Relaxed structures: amorphous Co76B15Y9

A learned potential made each cell by melting and quenching, and DFT then relaxed it at 0 K.

A cell of the glass, with its volume free (15 B, 76 Co and 9 Y atoms), relaxed in r2SCAN:
100
Lattice="10.5141 0 0 0 10.5141 0 0 0 10.5141" pbc="T T T"
B 2.084 1.269 0.149
B 8.01 7.618 0.085
Co 4.014 1.897 0.287
Co 4.51 4.266 0.255
Co 2.421 6.002 0.565
Co 2.188 3.55 0.682
Co 3.461 8.322 0.667
Co 8.348 0.624 0.754
Co 6.189 2.41 0.892
Co 0.164 4.658 0.901
Co 0.331 1.833 0.961
Co 9.625 8.689 1.172
Co 1.443 10.036 1.235
Co 7.384 8.851 1.455
Co 8.393 6.198 1.561
B 10.022 0.076 1.658
B 5.476 8.894 1.717
Co 4.016 10.329 1.673
Co 6.23 4.6 1.777
Co 0.236 6.816 1.836
Co 2.518 1.597 2.154
Co 4.061 6.118 2.229
Co 6.461 0.486 2.336
B 4.654 1.636 2.345
Co 3.896 3.636 2.426
Y 8.62 2.663 2.568
Co 6.28 6.962 2.57
Co 2.146 7.792 2.587
Co 1.858 5.338 2.808
Co 1.112 3.192 3.126
Co 8.626 10.141 3.132
Co 0.4 0.927 3.233
Co 9.978 5.006 3.19
Co 4.28 8.446 3.175
Co 0.283 9.067 3.204
Co 8.632 7.74 3.332
Co 7.644 5.188 3.548
Co 2.469 10.203 3.54
Co 5.909 2.663 3.556
Co 6.566 9.001 3.813
Co 5.319 5.077 4.018
Co 4.877 0.171 4.065
Co 3.562 2.107 4.307
B 5.292 7.053 4.281
Co 3.081 4.457 4.577
Co 3.28 6.721 4.563
B 3.139 8.811 4.83
Co 7.631 1.015 4.913
Y 0.294 6.867 5
Co 7.156 6.872 5.149
Co 9.944 10.431 5.085
Co 1.538 1.404 5.166
Co 9.725 2.329 5.231
Co 9.069 4.572 5.281
B 4.757 3.543 5.371
Co 1.011 3.864 5.392
Co 6.799 3.917 5.451
Co 4.932 8.483 5.569
Co 8.079 9.172 5.568
Co 1.434 9.464 5.568
B 6.111 10.1 5.655
Co 5.627 1.773 5.818
Co 3.148 3.171 6.623
Co 2.733 7.794 6.57
Y 3.551 0.267 6.84
Co 2.027 5.568 6.844
Y 4.903 5.93 6.849
B 8.309 7.545 6.772
Co 10.082 8.643 6.863
Co 8.045 2.796 6.976
Co 9.235 0.749 7.08
Co 7.814 5.362 7.06
B 0.611 10.484 7.079
Co 0.844 2.049 7.213
Co 6.924 0.413 7.291
Co 10.077 4.125 7.402
Co 6.459 8.575 7.375
B 1.037 7.25 7.703
B 1.605 3.824 7.762
Co 9.736 6.437 7.765
Co 1.633 9.124 8.19
Y 5.483 2.946 8.324
Co 4.272 8.537 8.293
B 9.556 2.292 8.371
Co 7.689 7.123 8.699
Co 2.696 2.24 8.895
Co 2.764 6.992 8.911
Co 3.097 4.584 9.01
Co 0.811 0.72 9.135
Co 7.789 1.572 9.123
Co 0.881 5.479 9.119
Y 9.175 9.474 9.124
Co 0.56 3.151 9.478
Y 8.293 4.259 9.831
Co 2.956 10.157 9.788
Y 5.856 10.226 9.945
B 9.547 1.75 10.032
Co 9.726 6.71 10.128
Y 5.528 6.757 10.286
Co 1.208 8.041 10.384

A cell of the glass, with its volume free (15 B, 76 Co and 9 Y atoms), relaxed in r2SCAN:
100
Lattice="10.5313 0 0 0 10.5313 0 0 0 10.5313" pbc="T T T"
Y 2.3 3.594 0.023
Co 4.934 4.768 0.438
Y 3.56 7.209 0.6
Co 3.458 1 0.73
Co 8.116 9.475 0.672
Co 6.056 0.941 0.974
Co 1.887 9.412 0.987
B 8.333 5.025 1.054
Co 1.006 1.073 1.307
Co 6.91 3.557 1.258
Co 8.692 7.07 1.347
Co 6.412 7.721 1.263
Co 10.297 5.229 1.457
Co 4.494 9.597 1.46
B 1.754 5.452 1.763
Co 4.781 2.66 1.927
B 6.518 9.791 1.926
Co 10.064 9.284 1.977
Co 1.024 7.299 2.074
Co 0.359 3.071 2.364
Co 3.479 4.625 2.408
Y 8.508 1.124 2.502
Co 2.556 2.435 2.727
B 5.555 4.404 2.692
Co 7.132 5.711 2.742
Co 8.799 3.995 2.783
Co 2.881 0.054 2.912
B 2.659 6.316 3.033
Co 4.865 6.395 3.03
Co 3.206 8.331 3.145
Co 7.955 8.783 3.079
Co 5.202 0.7 3.202
Co 5.59 8.611 3.339
Co 1.029 9.189 3.626
Co 0.895 1.085 3.772
Co 1.316 4.695 3.757
Co 6.786 3.071 3.855
Y 9.76 6.634 4.081
Co 4.368 3.223 4.212
Co 6.962 10.441 4.492
Co 9.887 2.844 4.553
B 2.266 3.111 4.697
Co 1.859 7.23 4.688
Co 3.288 1.298 4.794
Co 5.661 5.071 4.83
Co 3.276 5.29 4.913
Co 4.208 7.422 5.142
Co 4.673 9.779 5.098
Co 8.081 4.578 5.184
Co 5.516 1.6 5.545
Co 2.327 9.672 5.477
Y 9.671 10.246 5.498
Y 6.971 7.387 5.611
B 0.93 3.649 5.691
Co 7.815 2.035 5.939
B 9.935 4.468 6.032
Co 1.438 1.586 6.12
Co 1.092 5.573 6.273
Co 0.777 8.193 6.517
Co 6.298 3.875 6.733
Co 4.979 5.936 6.945
Co 3.82 0.391 6.995
Co 10.081 2.495 6.972
Co 9.22 6.231 6.965
Y 3.299 3.606 7.146
Co 2.768 6.907 7.117
Co 4.492 8.454 7.237
Y 6.699 10.118 7.417
Co 8.505 4.046 7.532
B 2.639 9.098 7.475
Co 1.145 10.383 7.771
Co 5.592 1.952 7.895
B 7.771 2.183 8.01
Co 9.264 0.776 8.125
Co 7.196 5.885 8.086
Co 0.271 4.341 8.208
Co 9.708 8.926 8.167
Co 0.324 6.837 8.334
B 1.845 5.513 8.408
Co 0.973 1.87 8.782
Co 3.257 1.395 8.92
B 5.482 5.05 8.866
Co 5.595 7.38 8.941
Co 3.675 5.732 9.036
Co 1.634 8.555 9.182
Co 6.918 3.715 9.259
Co 8.038 7.795 9.39
Co 3.701 9.649 9.357
B 8.458 10.035 9.391
B 5.147 0.652 9.558
Co 7.231 1.089 9.604
Co 9.208 5.616 9.685
B 1.87 0.251 9.906
Co 5.058 2.611 10.098
Co 5.984 9.364 10.13
Co 10.402 10.342 10.164
Y 9.388 2.815 10.255
Co 1.125 6.019 10.302
Co 6.889 5.869 10.5
Co 10.308 7.976 10.523

A cell of the glass, with its volume free (15 B, 76 Co and 9 Y atoms), relaxed in r2SCAN:
100
Lattice="10.5177 0 0 0 10.5177 0 0 0 10.5177" pbc="T T T"
Y 8.63 1.581 0.13
Co 5.914 5.328 0.183
Co 0.523 10.04 0.162
B 2.72 0.04 0.51
Co 0.317 3.322 0.528
Co 4.458 9.327 0.607
Co 1.143 5.641 0.667
B 8.879 9.508 0.651
Co 2.595 3.524 0.765
Co 4.519 6.986 0.875
Co 7.813 4.303 0.986
B 4.278 4.708 1.065
Co 10.036 7.863 1.153
Co 3.775 1.499 1.363
Co 5.753 3.139 1.377
Co 9.599 5.555 1.497
Y 7.386 7.498 1.625
Y 1.956 8.357 1.848
Co 2.949 5.682 2.161
Co 9.505 3.221 2.346
B 7.521 2.833 2.364
Co 9.731 9.953 2.391
Y 6.65 0.145 2.453
Y 1.316 1.301 2.531
Co 1.032 4.204 2.652
Co 3.85 10.112 2.738
Co 3.763 3.339 2.834
Co 4.908 8.121 2.884
Y 5.459 5.392 3.35
Co 0.723 6.374 3.361
Co 9.443 7.808 3.523
Co 8.81 1.651 3.793
Co 6.353 2.783 3.925
Co 4.421 1.353 4.013
Y 8.753 5.108 4.187
Co 2.526 4.581 4.303
Co 6.718 7.778 4.414
Co 8.795 9.829 4.488
Co 0.558 9.025 4.641
Co 0.284 3.185 4.798
Y 2.994 7.319 4.867
Co 5.163 9.593 4.917
Co 2.662 10.217 4.861
Co 0.307 0.742 5.119
Co 6.792 0.841 5.231
Co 4.352 3.443 5.233
B 0.848 5.237 5.215
Co 2.38 1.987 5.276
Co 8.298 2.96 5.726
Co 0.048 6.977 5.688
B 6.185 2.818 5.927
Co 6.391 4.966 5.914
Co 8.274 7.118 6.053
Co 7.425 9.274 6.166
Co 9 0.835 6.432
Co 4.606 1.182 6.407
Co 4.096 5.427 6.434
Co 2.099 4.005 6.452
Co 5.619 7.417 6.501
Co 10.21 4.591 6.825
Co 3.71 9.223 6.782
Co 9.748 9.106 6.958
Co 1.647 0.187 7.118
Co 0.545 2.334 7.107
Co 1.482 8.357 7.066
B 7.077 3.594 7.269
Co 1.626 6.007 7.36
Co 6.868 1.601 7.48
Co 5.071 3.456 7.542
Co 5.803 9.929 7.478
Co 8.066 5.295 7.571
Co 2.984 2.297 7.813
B 3.514 0.34 7.884
Co 3.502 7.181 7.934
Co 8.896 2.793 8.037
Co 9.854 6.789 7.992
B 3.348 4.622 8.12
Co 7.396 7.828 8.194
Co 7.994 10.324 8.346
Co 5.633 5.804 8.356
Co 10.207 0.592 8.544
B 0.743 9.424 8.681
Co 1.579 3.939 8.956
Co 5.04 8.439 9.046
B 0.089 2.539 9.15
B 0.776 5.775 9.145
Co 6.929 3.75 9.269
Co 2.716 9.675 9.251
Co 9.42 8.679 9.426
Co 9.645 4.516 9.466
Co 1.247 7.676 9.544
Y 5.212 1.17 9.651
Co 4.297 3.775 9.744
Co 2.989 5.855 9.828
Co 8.028 6.151 9.796
B 6.237 7.143 9.839
Co 1.819 1.572 9.902
B 3.243 7.907 9.97
B 10.029 6.633 10.094
Co 6.994 9.369 10.177

A cell of the glass, with its volume free (15 B, 76 Co and 9 Y atoms), relaxed in r2SCAN:
100
Lattice="10.526 0 0 0 10.526 0 0 0 10.526" pbc="T T T"
Co 0.11 0.477 0.015
Co 2.503 0.245 0.178
Co 4.874 0.253 0.205
Co 5.543 6.853 0.198
Co 3.69 8.668 0.194
B 9.358 4.589 0.508
Co 10.048 2.756 0.627
Co 7.697 3.45 0.624
Co 7.702 8.122 0.668
Co 4.004 5.247 1.138
Y 7.773 0.658 1.225
Co 1.616 8.082 1.162
Co 9.862 9.098 1.371
Co 8.125 5.904 1.48
Co 5.663 8.945 1.468
Y 4.224 2.353 1.807
Co 1.349 1.983 1.876
Y 1.291 5.045 1.951
Co 1.23 10.177 2.046
Co 6.116 4.826 2.105
Co 3.748 7.179 2.284
Co 3.436 9.615 2.476
Co 9.651 7.123 2.627
Co 6.582 7.176 2.679
Co 5.756 0.085 3.061
Co 8.05 9.006 3.078
Y 8.809 4.065 3.254
B 4.986 8.465 3.323
B 2.332 0.92 3.415
Co 3.789 4.638 3.445
Co 1.618 7.643 3.422
Co 6.743 2.28 3.482
Y 10.082 0.918 3.629
Co 2.095 2.988 3.871
B 5.678 4.094 3.875
B 7.502 0.45 3.996
Co 5.108 6.394 4.257
Co 10.169 8.583 4.367
Co 1.723 9.784 4.387
Co 4.103 0.067 4.543
Co 4.585 2.622 4.73
Co 0.135 6.099 4.795
Co 3.633 8.19 4.794
Co 6.16 8.868 4.827
B 2.867 1.554 4.973
Co 2.446 5.701 4.954
Co 0.304 3.768 5.131
Y 7.859 6.753 5.337
Co 8.378 9.752 5.342
Co 8.441 1.983 5.376
Co 6.798 3.691 5.453
Co 6.274 0.788 5.629
Co 1.103 1.465 5.876
Co 1.566 7.804 5.916
Co 4.767 4.832 6.078
B 10.202 7.802 6.228
Co 8.983 4.307 6.409
B 5.482 2.497 6.477
Co 5.203 7.136 6.519
Co 2.428 10.049 6.492
Co 10.492 9.992 6.522
Co 4.736 9.614 6.576
Co 3.795 1.388 6.752
B 3.324 8.248 6.939
Co 9.904 2.227 7.237
Y 2.12 3.632 7.169
Co 6.816 9.131 7.241
Co 8.283 0.372 7.331
Co 0.041 6.047 7.281
Co 2.917 6.334 7.305
Co 7.327 2.516 7.465
Co 6.897 4.943 7.535
Co 8.962 8.175 7.635
B 8.608 5.984 7.886
Co 5.706 0.756 8
Co 5.078 3.35 8.157
Co 1.543 0.971 8.279
B 10.065 0.479 8.487
Co 6.939 7.235 8.514
Co 4.856 5.641 8.579
Co 4.449 7.915 8.633
Co 3.725 10.148 8.646
B 1.557 5.859 8.664
Y 1.305 8.739 8.685
Co 9.136 4.116 8.848
B 7.241 0.305 9.158
B 0.051 2.209 9.165
B 7.124 3.574 9.15
Co 3.728 1.873 9.266
Co 8.611 1.755 9.367
Co 8.791 9.606 9.476
Co 3.161 4.325 9.694
Co 0.691 4.43 9.701
Co 6.172 9.195 9.658
Co 6.179 1.962 9.896
Co 7.42 5.515 9.878
Co 2.771 6.603 10.122
Y 9.919 6.872 10.069
Co 1.776 2.493 10.218
Co 5.513 4.216 10.361
